Relaxed structures: In0.3125Ga0.6875As0.875P0.125/InP on InAs0.375P0.625(001)

Each layer is strained to the substrate's lattice, and an alloy is one quasirandom cell.

Bulk In0.3125Ga0.6875As0.875P0.125, strained in its (001) plane (14 As, 11 Ga, 5 In and 2 P atoms), relaxed in r2SCAN+rVV10:
32
Lattice="8.4287 0 0 0 8.4287 0 0 0 11.1301" pbc="T T T"
Ga 4.236 0.012 0.641
In 8.413 0.015 0.634
Ga 4.239 4.203 0.606
Ga 8.405 4.195 0.597
As 2.088 4.223 1.9
As 6.342 4.132 1.987
As 2.203 8.418 2.021
As 6.233 0.09 2.106
In 2.098 2.14 3.49
Ga 6.324 2.148 3.48
In 2.051 6.288 3.528
In 6.365 6.288 3.516
As 4.312 2.211 4.903
As 8.325 2.101 4.968
As 4.215 6.223 4.985
P 8.414 6.33 5.055
Ga 4.237 4.2 6.33
Ga 8.403 4.247 6.306
In 4.272 0.019 6.367
Ga 8.363 8.397 6.352
As 2.115 4.204 7.641
As 2.007 0.002 7.735
As 6.314 4.221 7.675
P 6.422 8.42 7.765
Ga 2.101 2.131 9.023
Ga 6.336 2.088 8.996
Ga 2.107 6.291 9.038
Ga 6.329 6.34 9.012
As 8.425 2.198 10.317
As 8.413 6.227 10.346
As 4.225 2.094 10.366
As 4.239 6.334 10.394

Bulk InP, strained in its (001) plane (InP), relaxed in r2SCAN+rVV10:
{"group": "I-4m2", "cell": {"a": 4.214, "c": 5.798}, "sites": [["In", "2a", 0, 0, 0], ["P", "2d", 0, 0.5, 0.75]]}

A superlattice of the two layers (21 As, 15 Ga, 33 In and 27 P atoms), relaxed in r2SCAN:
96
Lattice="8.4287 0 0 0 8.4287 0 0 0 34.0972" pbc="T T T"
In 8.407 0.019 0.641
Ga 8.413 4.192 0.596
Ga 4.239 0.011 0.684
Ga 4.23 4.206 0.673
As 2.074 4.223 1.933
As 6.356 4.132 2.004
As 2.192 8.42 2.036
As 6.24 0.093 2.127
In 2.088 2.137 3.504
Ga 6.329 2.152 3.492
In 2.043 6.292 3.54
In 6.37 6.287 3.522
As 4.312 2.212 4.904
As 8.323 2.1 4.978
As 4.215 6.224 4.983
P 8.411 6.333 5.063
Ga 4.237 4.202 6.328
Ga 8.401 4.25 6.302
In 4.271 0.019 6.362
Ga 8.36 8.396 6.354
As 2.112 4.206 7.629
As 2.005 0.003 7.729
As 6.314 4.222 7.667
P 6.422 8.421 7.761
Ga 2.095 2.135 9.007
Ga 6.337 2.089 8.984
Ga 2.104 6.289 9.023
Ga 6.33 6.339 9
As 4.223 2.095 10.334
As 8.423 2.204 10.307
As 8.412 6.22 10.335
As 4.238 6.331 10.364
Ga 4.234 0.011 11.726
In 8.416 0.013 11.738
Ga 4.241 4.202 11.696
Ga 8.4 4.194 11.728
As 2.111 4.221 13
As 6.315 4.132 13.104
As 2.212 8.417 13.107
As 6.225 0.085 13.186
In 2.131 2.135 14.577
Ga 6.294 2.129 14.57
In 2.088 6.289 14.615
In 6.336 6.301 14.619
As 4.314 2.134 16.036
As 8.327 2.11 15.978
As 4.212 6.299 16.129
P 8.428 6.317 16.075
In 8.408 4.23 17.543
In 8.409 8.412 17.536
In 4.233 0.024 17.593
In 4.236 4.192 17.643
P 2.092 0.016 18.992
P 2.082 4.199 19.01
P 6.337 8.426 19.035
P 6.348 4.217 19.057
In 2.102 6.326 20.44
In 2.091 2.103 20.469
In 6.338 2.102 20.482
In 6.328 6.327 20.488
P 0.004 2.105 21.932
P 4.211 2.106 21.901
P 0.013 6.324 21.915
P 4.203 6.322 21.903
In 4.211 0.001 23.351
In 0.004 4.218 23.362
In 4.211 4.213 23.352
In 0.004 8.425 23.362
P 2.108 0.001 24.801
P 6.321 0 24.794
P 2.109 4.214 24.806
P 6.32 4.215 24.8
In 2.104 2.104 26.246
In 6.326 2.104 26.245
In 2.104 6.325 26.243
In 6.326 6.325 26.242
P 0.002 2.104 27.701
P 4.213 2.096 27.681
P 0.001 6.325 27.695
P 4.214 6.334 27.674
In 0.005 4.217 29.141
In 4.211 4.219 29.092
In 4.211 8.425 29.139
In 0.004 8.426 29.154
P 6.297 4.216 30.543
P 2.134 4.226 30.562
P 2.115 8.418 30.605
P 6.315 8.427 30.589
In 2.141 2.126 32.009
In 6.288 2.128 32.003
In 6.295 6.301 32.008
In 2.137 6.303 32.053
P 8.427 2.204 33.386
P 8.409 6.223 33.431
P 4.217 2.108 33.516
P 4.24 6.323 33.54
